Relaxed crystal structures

K3SbS4 (R3m), relaxed in r2SCAN:
{"group": "R3m", "cell": {"a": 11.103, "c": 6.547}, "sites": [["K", "9b", 0.1631, 0.3262, 0.367], ["Sb", "3a", 0, 0, 0.0156], ["S", "3a", 0, 0, 0.3746], ["S", "9b", 0.1161, 0.2322, 0.8989]]}

Ba3GeS4 (R3m), relaxed in r2SCAN:
{"group": "R3m", "cell": {"a": 9.013, "c": 10.747}, "sites": [["Ba", "9b", 0.165, 0.33, 0.3333], ["Ge", "3a", 0, 0, 0.0292], ["S", "3a", 0, 0, 0.5044], ["S", "9b", 0.8638, 0.7276, 0.1366]]}

Ba3GeS4 (Cm), relaxed in r2SCAN:
{"group": "Cm", "cell": {"a": 12.637, "b": 8.626, "c": 4.583, "beta": 88.05}, "sites": [["Ge", "2a", 0.032, 0, 0.09], ["Ba", "2a", 0.5009, 0, -0.0649], ["Ba", "4b", 0.2551, 0.2587, 0.4767], ["S", "4b", 0.0086, 0.232, 0.4115], ["S", "2a", 0.2374, 0, -0.0006], ["S", "2a", 0.7388, 0, -0.0206]]}

Ba3SnS4 (R3m), relaxed in r2SCAN:
{"group": "R3m", "cell": {"a": 9.086, "c": 10.769}, "sites": [["Ba", "9b", 0.1656, 0.3312, 0.3333], ["Sn", "3a", 0, 0, 0.0168], ["S", "3a", 0, 0, 0.503], ["S", "9b", 0.8581, 0.7162, 0.1411]]}

Li3PS4 (R3m), relaxed in r2SCAN:
{"group": "R3m", "cell": {"a": 9.438, "c": 5.757}, "sites": [["Li", "9b", 0.1501, 0.3002, 0.42], ["P", "3a", 0, 0, -0.035], ["S", "3a", 0, 0, 0.3215], ["S", "9b", 0.1189, 0.2378, 0.8539]]}

Li3PS4 (Cm), relaxed in r2SCAN:
{"group": "Cm", "cell": {"a": 8.604, "b": 8.424, "c": 6.066, "beta": 133.72}, "sites": [["Li", "2a", 0.47, 0, 0.87], ["Li", "4b", 0.8429, 0.2573, 0.2339], ["P", "2a", -0.169, 0, -0.2737], ["S", "2a", -0.1299, 0, 0.4295], ["S", "2a", 0.5119, 0, 0.5027], ["S", "4b", 0.9724, 0.2002, 0.9914]]}

Na3AsS4 (I-43m), relaxed in r2SCAN:
{"group": "I-43m", "cell": {"a": 7.045}, "sites": [["Na", "6b", 0, 0.5, 0.5], ["As", "2a", 0, 0, 0], ["S", "8c", 0.1788, 0.1788, 0.1788]]}

Na3PS4 (I-43m), relaxed in PBEsol:
{"group": "I-43m", "cell": {"a": 6.926}, "sites": [["Na", "6b", 0, 0.5, 0.5], ["P", "2a", 0, 0, 0], ["S", "8c", 0.1721, 0.1721, 0.1721]]}

BaMg3S4 (Pm), relaxed in r2SCAN:
{"group": "Pm", "cell": {"a": 7.653, "b": 4.194, "c": 6.693, "beta": 92.25}, "sites": [["Ba", "1a", 0, 0, 0.98], ["Mg", "1b", 0.4856, 0.5, -0.0159], ["Mg", "1a", 0.329, 0, 0.4888], ["Mg", "1b", 0.7995, 0.5, 0.4933], ["S", "1a", -0.0139, 0, 0.4399], ["S", "1b", 0.4758, 0.5, 0.3561], ["S", "1a", 0.364, 0, 0.851], ["S", "1b", 0.7662, 0.5, 0.8478]]}
